Trigonal NaIrS2 from first principles

This crystal was built from LiIrS2 (P-3m1; itself a constructed crystal) by replacing Li by Na.

r2SCAN: meta-GGA DFT (VASP), gave the structure
G0W0@HSE06: many-body GW (VASP), at the r2SCAN geometry

Computing times, on virtual CPUs of a shared Intel Xeon server
Method | k-points | One run
r2SCAN (VASP) | 9×9×5 | not given
TASK (GPAW) | 9×9×5 | 65 s on 2 CPUs
HSE06 (Quantum ESPRESSO) | 5×5×3 | not given
HSE12 (VASP) | 5×5×3 | not given
G0W0@HSE06 (VASP) | 5×5×3 | not given
evGW0@r2SCAN (VASP) | 5×5×3 | not given
RPA@r2SCAN (VASP) | n/a | not given
One run is the wall time to compute the 4-atom cell from scratch, at fixed geometry with those k-points, plus any analysis of its bands, orbitals and charges, which differs between methods. The RPA's time for a cell covers about twenty starts of its program, on the primitive cell and several k-meshes, which count as one run.

The G0W0@HSE06 k-mesh misses a band edge, which was reached by a step of 0.25 eV along the r2SCAN bands. Spin-orbit coupling is left out of the properties listed below, though the crystal holds Ir. The formation energy's elemental references include the S8 molecule. For the thermal conductivity, force constants were fitted to randomly displaced supercells, with k-meshes of their own, for the phonons' Boltzmann equation with three-phonon, four-phonon and isotope scattering. The crystal is perfect, ordered and at its 0 K volume, and conduction and scattering by electrons are left out. With r2SCAN or PBEsol, half of about 90 measured crystals came within a fifth and nine in ten within a factor of 2, not counting the softest and most anharmonic, for which no value is given. Where no program gave Born charges under r2SCAN, PBEsol's were used, which in eleven tests changed a value by up to 4%. A learned potential lacks long-range dipole forces, and is typically 10 to 25% from DFT.

Method | Band gap (eV) | Formation energy (eV/atom) | Volume per atom (Å³) | Mean lattice thermal conductivity at 300 K (W/(m K))
r2SCAN | 1.41 | −0.873 | 17.95 | 16.6
G0W0@HSE06 | 2.40 | n/a | n/a | n/a

In r2SCAN the gap is indirect; the valence edge is mainly Ir d and S p; the conduction edge is mainly Ir d. The self-consistent evGW0@r2SCAN in the program VASP gives a band gap of 2.09 eV.

At 0 K, PBEsol in the program GPAW finds no imaginary vibration at the zone centre. The RPA's numerical error is about 5 meV per atom in a crystal with a clear gap and 15 in one without, or at times three times that, so it doesn't resolve smaller differences. In RPA@r2SCAN (VASP), at the r2SCAN geometry, this crystal's formation energy from the elements is −0.895 eV/atom.

The crystal is trigonal (P-3m1). Its primitive cell in extended XYZ format, in Å:
4
Lattice="3.6432 0 0 -1.8216 3.1551 0 0 0 6.248" pbc="T T T"
Na 0 0 0
S 0 2.103 1.955
S 1.822 1.052 4.293
Ir 0 0 3.124